Relaxed structures from a DFT study of iPr-amd adsorbed on Ni-terminated δ-Ni2Si(100) (axes b < a < c)

They can include metastable forms and reference structures, such as a clean host or a free molecule. Learned potentials proposed many of the starting structures, and made any amorphous part.

A slab (C8H17N2Ni72Si36), relaxed in rev-vdW-DF2 with the first 48 atoms held:
135
Lattice="13.1821 0 0 -5.6624 11.904 0 0 0 25" pbc="T T F"
Ni -0.02 1.707 6
Ni 10.021 3.691 6
Ni 6.881 5.675 6
Ni 3.74 7.659 6
Ni 0.599 9.643 6
Ni -2.542 11.627 6
Ni 4.464 1.849 6.646
Ni 1.323 3.833 6.646
Ni -1.818 5.817 6.646
Ni 8.223 7.801 6.646
Ni 5.083 9.785 6.646
Ni 1.942 11.769 6.646
Si 8.826 1.8 6.872
Si 5.686 3.784 6.872
Si 2.545 5.768 6.872
Si -0.596 7.752 6.872
Si -3.737 9.736 6.872
Si 6.305 11.72 6.872
Si 2.235 1.8 7.232
Si -0.905 3.784 7.232
Si 9.136 5.768 7.232
Si 5.995 7.752 7.232
Si 2.854 9.736 7.232
Si -0.286 11.72 7.232
Ni 11.055 1.849 7.459
Ni 7.914 3.833 7.459
Ni 4.773 5.817 7.459
Ni 1.632 7.801 7.459
Ni -1.508 9.785 7.459
Ni -4.649 11.769 7.459
Ni 6.571 1.707 8.104
Ni 3.43 3.691 8.104
Ni 0.289 5.675 8.104
Ni -2.851 7.659 8.104
Ni 7.19 9.643 8.104
Ni 4.049 11.627 8.104
Ni 3.47 0.277 8.508
Ni 0.33 2.261 8.508
Ni 10.371 4.245 8.508
Ni 7.23 6.229 8.508
Ni 4.09 8.213 8.508
Ni 0.949 10.197 8.508
Ni 12.169 0.135 9.154
Ni 9.028 2.119 9.154
Ni 5.887 4.103 9.154
Ni 2.747 6.087 9.154
Ni -0.394 8.071 9.154
Ni -3.535 10.055 9.154
Si -1.614 6.133 9.341
Si 8.421 8.12 9.341
Si 7.793 0.181 9.373
Si 4.669 2.156 9.378
Si 1.527 4.152 9.356
Si 5.283 10.106 9.356
Si 1.197 0.147 9.789
Si 11.242 2.126 9.777
Si 8.094 4.118 9.774
Si 4.942 6.103 9.779
Si 1.808 8.088 9.791
Si -1.321 10.08 9.759
Ni 2.423 2.09 9.926
Ni -0.717 4.074 9.923
Ni 9.319 6.055 9.918
Ni 6.176 8.046 9.922
Ni 3.036 10.028 9.927
Ni 5.553 0.094 9.995
Ni 10.024 0.235 10.533
Ni 3.758 4.192 10.533
Ni 0.62 6.193 10.534
Ni -2.531 8.168 10.506
Ni 7.514 10.163 10.533
Ni 6.886 2.21 10.564
Ni 0.029 1.766 11.03
Ni 10.073 3.734 11.025
Ni 6.896 5.737 11.022
Ni 3.773 7.725 11.032
Ni 0.644 9.702 11.069
Ni -2.51 11.696 11.061
Ni 4.477 1.771 11.63
Ni 1.315 3.811 11.592
Ni -1.831 5.783 11.57
Ni 8.195 7.766 11.569
Ni 5.065 9.766 11.592
Ni 1.874 11.746 11.623
Si 8.803 1.738 12.141
Ni -1.53 9.761 12.1
Ni 11.061 1.808 12.19
Si 5.634 3.725 12.153
Ni 7.923 3.85 12.165
Ni 4.736 5.799 12.193
Si 9.143 5.771 12.248
Si -0.632 7.669 12.195
Ni 1.629 7.763 12.214
Si -3.805 9.662 12.177
Ni -4.681 11.749 12.214
Si 2.243 1.779 12.258
Si -0.909 3.763 12.257
Si 2.486 5.678 12.34
Si 5.976 7.736 12.257
Si 2.833 9.732 12.26
Si 6.251 11.625 12.34
Si -0.27 11.735 12.608
Ni 6.64 1.794 12.948
Ni 3.424 3.644 12.892
Ni 0.251 5.638 12.901
Ni -2.872 7.631 12.854
Ni 7.173 9.588 12.9
Ni 4.011 11.603 12.889
H -1.618 9.961 13.979
H 7.768 4.088 14.463
N -0.409 11.538 14.451
N 6.528 1.54 14.831
H 9.264 2.069 14.941
C -1.247 10.416 14.936
H 0.417 9.026 15
H -3.063 11.593 15.016
H 6.171 4.215 15.245
C 5.864 0.501 15.307
C 7.208 3.881 15.395
H -1.123 8.368 15.594
C -0.481 9.264 15.59
C -2.537 10.847 15.632
H -3.201 9.975 15.738
C 7.279 2.405 15.77
C 8.731 1.933 15.895
H 8.789 0.867 16.164
H 7.664 4.486 16.194
H -0.173 9.452 16.628
H -2.382 11.274 16.632
H 9.26 2.517 16.664
C 5.786 0.276 16.801
H 6.808 2.328 16.761
H -0.411 11.272 17.06
H 6.794 0.208 17.232
H 5.27 1.119 17.285

A slab (C8H17N2Ni72Si36), relaxed in rev-vdW-DF2 with the first 48 atoms held:
135
Lattice="13.1821 0 0 -5.6624 11.904 0 0 0 25" pbc="T T F"
Ni -0.02 1.707 6
Ni 10.021 3.691 6
Ni 6.881 5.675 6
Ni 3.74 7.659 6
Ni 0.599 9.643 6
Ni -2.542 11.627 6
Ni 4.464 1.849 6.646
Ni 1.323 3.833 6.646
Ni -1.818 5.817 6.646
Ni 8.223 7.801 6.646
Ni 5.083 9.785 6.646
Ni 1.942 11.769 6.646
Si 8.826 1.8 6.872
Si 5.686 3.784 6.872
Si 2.545 5.768 6.872
Si -0.596 7.752 6.872
Si -3.737 9.736 6.872
Si 6.305 11.72 6.872
Si 2.235 1.8 7.232
Si -0.905 3.784 7.232
Si 9.136 5.768 7.232
Si 5.995 7.752 7.232
Si 2.854 9.736 7.232
Si -0.286 11.72 7.232
Ni 11.055 1.849 7.459
Ni 7.914 3.833 7.459
Ni 4.773 5.817 7.459
Ni 1.632 7.801 7.459
Ni -1.508 9.785 7.459
Ni -4.649 11.769 7.459
Ni 6.571 1.707 8.104
Ni 3.43 3.691 8.104
Ni 0.289 5.675 8.104
Ni -2.851 7.659 8.104
Ni 7.19 9.643 8.104
Ni 4.049 11.627 8.104
Ni 3.47 0.277 8.508
Ni 0.33 2.261 8.508
Ni 10.371 4.245 8.508
Ni 7.23 6.229 8.508
Ni 4.09 8.213 8.508
Ni 0.949 10.197 8.508
Ni 12.169 0.135 9.154
Ni 9.028 2.119 9.154
Ni 5.887 4.103 9.154
Ni 2.747 6.087 9.154
Ni -0.394 8.071 9.154
Ni -3.535 10.055 9.154
Si 7.802 0.189 9.323
Si 8.425 8.118 9.346
Si 4.667 2.174 9.355
Si 1.522 4.154 9.356
Si -1.614 6.137 9.362
Si 5.297 10.111 9.357
Si 1.181 0.144 9.773
Si 11.227 2.103 9.799
Si 8.095 4.113 9.787
Si 4.946 6.098 9.791
Si 1.812 8.074 9.791
Si -1.329 10.064 9.782
Ni 5.553 0.107 9.915
Ni 2.422 2.087 9.918
Ni -0.731 4.068 9.925
Ni 9.319 6.054 9.933
Ni 6.176 8.039 9.921
Ni 3.044 10.026 9.88
Ni 6.891 2.223 10.532
Ni 3.753 4.205 10.537
Ni 0.608 6.184 10.536
Ni -2.522 8.171 10.532
Ni 9.989 0.215 10.587
Ni 7.511 10.129 10.562
Ni 0.027 1.79 11.024
Ni 6.907 5.72 11.036
Ni 0.637 9.693 11.029
Ni -2.512 11.664 11.043
Ni 10.057 3.703 11.056
Ni 3.787 7.732 11.06
Ni 1.922 11.744 11.54
Ni 4.454 1.82 11.587
Ni 1.312 3.817 11.586
Ni -1.843 5.78 11.594
Ni 8.19 7.77 11.573
Ni 5.105 9.793 11.583
Ni -4.708 11.757 12.129
Si 8.801 1.729 12.224
Si 2.231 1.787 12.236
Ni 11.079 1.762 12.223
Ni 7.886 3.799 12.203
Ni 4.749 5.78 12.209
Ni 1.607 7.765 12.201
Si -3.769 9.662 12.188
Ni -1.51 9.74 12.207
Si 2.85 9.725 12.167
Si -0.293 11.693 12.243
Si 5.631 3.694 12.321
Si -0.92 3.75 12.257
Si 2.493 5.688 12.323
Si 9.117 5.745 12.262
Si -0.656 7.652 12.32
Si 5.982 7.729 12.256
Si 6.211 11.573 12.635
Ni 6.566 1.647 12.891
Ni 3.401 3.643 12.913
Ni 0.258 5.62 12.91
Ni -2.899 7.622 12.896
Ni 7.225 9.518 13.006
Ni 3.944 11.587 13.018
H 0.791 0.127 14.209
N 6.577 10.938 14.393
H 1.7 9.765 14.647
N 4.282 11.038 14.848
H 7.452 0.38 14.868
C -5.469 11.662 15.079
H 12.239 1.609 15.159
C 5.474 10.64 15.21
H 2.928 8.738 15.423
H -4.277 9.865 15.378
C 2.313 9.641 15.552
C 7.979 0.252 15.831
C -0.311 0.993 15.818
C 3.163 10.884 15.817
C -4.509 10.806 15.901
H 8.6 1.143 16.003
H -3.566 11.361 16.023
H 0.544 1.605 16.143
H 6.63 9.214 16.304
H 1.627 9.475 16.397
C 5.734 9.824 16.453
H 7.225 0.184 16.629
H 12.287 0.729 16.714
H 4.896 9.149 16.663
H 3.608 10.793 16.821
H -4.89 10.577 16.905
H 5.891 10.455 17.344

A slab (C8H17N2Ni72Si36), relaxed in rev-vdW-DF2 with the first 48 atoms held:
135
Lattice="13.1821 0 0 -5.6624 11.904 0 0 0 25" pbc="T T F"
Ni -0.02 1.707 6
Ni 10.021 3.691 6
Ni 6.881 5.675 6
Ni 3.74 7.659 6
Ni 0.599 9.643 6
Ni -2.542 11.627 6
Ni 4.464 1.849 6.646
Ni 1.323 3.833 6.646
Ni -1.818 5.817 6.646
Ni 8.223 7.801 6.646
Ni 5.083 9.785 6.646
Ni 1.942 11.769 6.646
Si 8.826 1.8 6.872
Si 5.686 3.784 6.872
Si 2.545 5.768 6.872
Si -0.596 7.752 6.872
Si -3.737 9.736 6.872
Si 6.305 11.72 6.872
Si 2.235 1.8 7.232
Si -0.905 3.784 7.232
Si 9.136 5.768 7.232
Si 5.995 7.752 7.232
Si 2.854 9.736 7.232
Si -0.286 11.72 7.232
Ni 11.055 1.849 7.459
Ni 7.914 3.833 7.459
Ni 4.773 5.817 7.459
Ni 1.632 7.801 7.459
Ni -1.508 9.785 7.459
Ni -4.649 11.769 7.459
Ni 6.571 1.707 8.104
Ni 3.43 3.691 8.104
Ni 0.289 5.675 8.104
Ni -2.851 7.659 8.104
Ni 7.19 9.643 8.104
Ni 4.049 11.627 8.104
Ni 3.47 0.277 8.508
Ni 0.33 2.261 8.508
Ni 10.371 4.245 8.508
Ni 7.23 6.229 8.508
Ni 4.09 8.213 8.508
Ni 0.949 10.197 8.508
Ni 12.169 0.135 9.154
Ni 9.028 2.119 9.154
Ni 5.887 4.103 9.154
Ni 2.747 6.087 9.154
Ni -0.394 8.071 9.154
Ni -3.535 10.055 9.154
Si 4.667 2.165 9.34
Si 1.521 4.152 9.341
Si 7.808 0.184 9.356
Si -1.618 6.138 9.357
Si 8.412 8.118 9.374
Si 5.288 10.091 9.377
Si 1.194 0.15 9.773
Si 11.224 2.136 9.778
Si 8.089 4.121 9.79
Si 4.96 6.112 9.759
Si 1.816 8.083 9.789
Si -1.322 10.062 9.778
Ni 5.565 0.105 9.923
Ni 2.418 2.087 9.919
Ni -0.725 4.078 9.922
Ni 9.318 6.061 9.927
Ni 3.042 10.026 9.927
Ni 6.172 8.03 9.995
Ni 10.039 0.225 10.532
Ni 6.902 2.224 10.533
Ni 3.751 4.2 10.506
Ni 0.614 6.195 10.533
Ni -2.54 8.171 10.533
Ni 7.506 10.145 10.563
Ni -0.005 1.77 11.022
Ni 10.055 3.758 11.031
Ni 0.647 9.702 11.031
Ni -2.491 11.669 11.025
Ni 6.927 5.735 11.068
Ni 3.772 7.727 11.063
Ni 4.449 1.813 11.569
Ni 1.296 3.8 11.57
Ni -1.835 5.799 11.593
Ni 8.155 7.78 11.625
Ni 5.094 9.707 11.628
Ni 1.934 11.746 11.592
Ni 4.754 5.792 12.1
Si 6.253 11.664 12.144
Si 2.242 1.804 12.249
Ni 11.017 1.833 12.192
Si 5.65 3.698 12.188
Ni 7.911 3.795 12.214
Si 2.479 5.695 12.184
Ni 1.6 7.781 12.215
Si -3.762 9.674 12.151
Ni -1.504 9.743 12.191
Ni -4.641 11.786 12.164
Si 8.767 1.709 12.341
Si -0.924 3.769 12.257
Si 9.115 5.765 12.26
Si -0.65 7.657 12.34
Si 2.861 9.715 12.259
Si -0.29 11.698 12.257
Si 6.012 7.768 12.609
Ni 6.532 1.669 12.9
Ni 3.412 3.662 12.854
Ni 0.272 5.621 12.901
Ni -2.889 7.635 12.89
Ni 7.253 9.735 12.947
Ni 4.044 11.58 12.89
H 4.742 5.936 13.982
H 0.794 0.164 14.463
N 5.883 7.565 14.452
N 7.126 9.492 14.831
C 5.096 6.407 14.938
H 6.806 5.075 14.967
H 3.232 7.508 15.034
H -3.337 10.081 14.954
H 12.37 0.258 15.229
C 6.474 8.446 15.308
C -5.432 11.851 15.39
H 5.311 4.375 15.623
C 5.92 5.292 15.584
C 3.789 6.776 15.64
H 3.162 5.875 15.731
C 7.851 10.379 15.771
C -3.871 9.939 15.907
H 0.664 0.564 16.192
H -3.791 8.877 16.183
H 6.257 5.509 16.606
H 3.923 7.193 16.647
H -3.36 10.539 16.675
C 6.385 8.231 16.802
H 7.375 10.295 16.76
H 5.868 7.312 17.064
H 7.389 8.191 17.246
H 5.843 9.065 17.273

A slab (C8H17N2Ni72Si36), relaxed in rev-vdW-DF2 with the first 48 atoms held:
135
Lattice="13.1821 0 0 -5.6624 11.904 0 0 0 25" pbc="T T F"
Ni -0.02 1.707 6
Ni 10.021 3.691 6
Ni 6.881 5.675 6
Ni 3.74 7.659 6
Ni 0.599 9.643 6
Ni -2.542 11.627 6
Ni 4.464 1.849 6.646
Ni 1.323 3.833 6.646
Ni -1.818 5.817 6.646
Ni 8.223 7.801 6.646
Ni 5.083 9.785 6.646
Ni 1.942 11.769 6.646
Si 8.826 1.8 6.872
Si 5.686 3.784 6.872
Si 2.545 5.768 6.872
Si -0.596 7.752 6.872
Si -3.737 9.736 6.872
Si 6.305 11.72 6.872
Si 2.235 1.8 7.232
Si -0.905 3.784 7.232
Si 9.136 5.768 7.232
Si 5.995 7.752 7.232
Si 2.854 9.736 7.232
Si -0.286 11.72 7.232
Ni 11.055 1.849 7.459
Ni 7.914 3.833 7.459
Ni 4.773 5.817 7.459
Ni 1.632 7.801 7.459
Ni -1.508 9.785 7.459
Ni -4.649 11.769 7.459
Ni 6.571 1.707 8.104
Ni 3.43 3.691 8.104
Ni 0.289 5.675 8.104
Ni -2.851 7.659 8.104
Ni 7.19 9.643 8.104
Ni 4.049 11.627 8.104
Ni 3.47 0.277 8.508
Ni 0.33 2.261 8.508
Ni 10.371 4.245 8.508
Ni 7.23 6.229 8.508
Ni 4.09 8.213 8.508
Ni 0.949 10.197 8.508
Ni 12.169 0.135 9.154
Ni 9.028 2.119 9.154
Ni 5.887 4.103 9.154
Ni 2.747 6.087 9.154
Ni -0.394 8.071 9.154
Ni -3.535 10.055 9.154
Si 8.427 8.117 9.34
Si 5.281 10.105 9.343
Si 7.805 0.186 9.357
Si 4.653 2.165 9.37
Si 1.528 4.139 9.38
Si -1.614 6.136 9.356
Si 1.2 0.16 9.76
Si 11.238 2.131 9.789
Si 8.101 4.11 9.777
Si 4.954 6.103 9.772
Si 1.802 8.089 9.777
Si -1.332 10.073 9.79
Ni 5.559 0.109 9.926
Ni -0.718 4.074 9.928
Ni 9.325 6.057 9.923
Ni 6.178 8.04 9.92
Ni 3.036 10.031 9.922
Ni 2.413 2.077 9.995
Ni 10.037 0.244 10.535
Ni 6.884 2.22 10.533
Ni 0.617 6.177 10.532
Ni -2.52 8.176 10.533
Ni 7.511 10.153 10.506
Ni 3.747 4.194 10.562
Ni 10.07 3.748 11.03
Ni 6.932 5.715 11.025
Ni 3.755 7.723 11.021
Ni 0.633 9.71 11.03
Ni 0.009 1.774 11.062
Ni -2.494 11.69 11.069
Ni 4.403 1.831 11.62
Ni 1.336 3.748 11.633
Ni -1.826 5.793 11.592
Ni 8.209 7.765 11.568
Ni 5.057 9.752 11.572
Ni 1.926 11.75 11.592
Si 2.492 5.711 12.139
Ni -4.667 11.745 12.102
Ni 11.024 1.828 12.218
Si 5.663 3.725 12.152
Ni 7.921 3.791 12.193
Ni 4.781 5.836 12.161
Ni 1.594 7.784 12.192
Si -3.772 9.651 12.18
Ni -1.51 9.747 12.214
Si 6.241 11.648 12.192
Si 8.774 1.704 12.342
Si -0.898 3.761 12.26
Si 9.132 5.746 12.256
Si -0.656 7.66 12.341
Si 6.002 7.755 12.251
Si 2.837 9.72 12.256
Si -0.306 11.718 12.258
Si 2.269 1.808 12.611
Ni 6.535 1.683 12.891
Ni 3.495 3.786 12.945
Ni 0.285 5.626 12.889
Ni -2.892 7.622 12.9
Ni 7.174 9.613 12.854
Ni 4.032 11.572 12.903
H -4.638 11.867 13.99
N 2.176 1.587 14.454
H 4.45 6.172 14.472
N 3.384 3.537 14.828
C 1.404 0.419 14.944
H 6.083 4.271 14.916
H -2.536 11.005 14.921
H -0.457 1.516 15.105
C 2.768 2.471 15.308
H 2.849 6.175 15.253
C 3.908 5.916 15.402
H -4.017 10.277 15.58
C -3.416 11.201 15.554
C 0.116 0.776 15.686
C 4.087 4.446 15.765
H 7.013 11.777 15.782
C 5.569 4.078 15.871
H 5.707 3.014 16.118
H 4.317 6.545 16.207
H 6.059 4.684 16.649
H -3.067 11.397 16.577
H 0.279 1.179 16.694
C 2.726 2.23 16.8
H 3.633 4.33 16.76
H 2.258 1.285 17.059
H 3.744 2.226 17.215
H 2.162 3.032 17.3
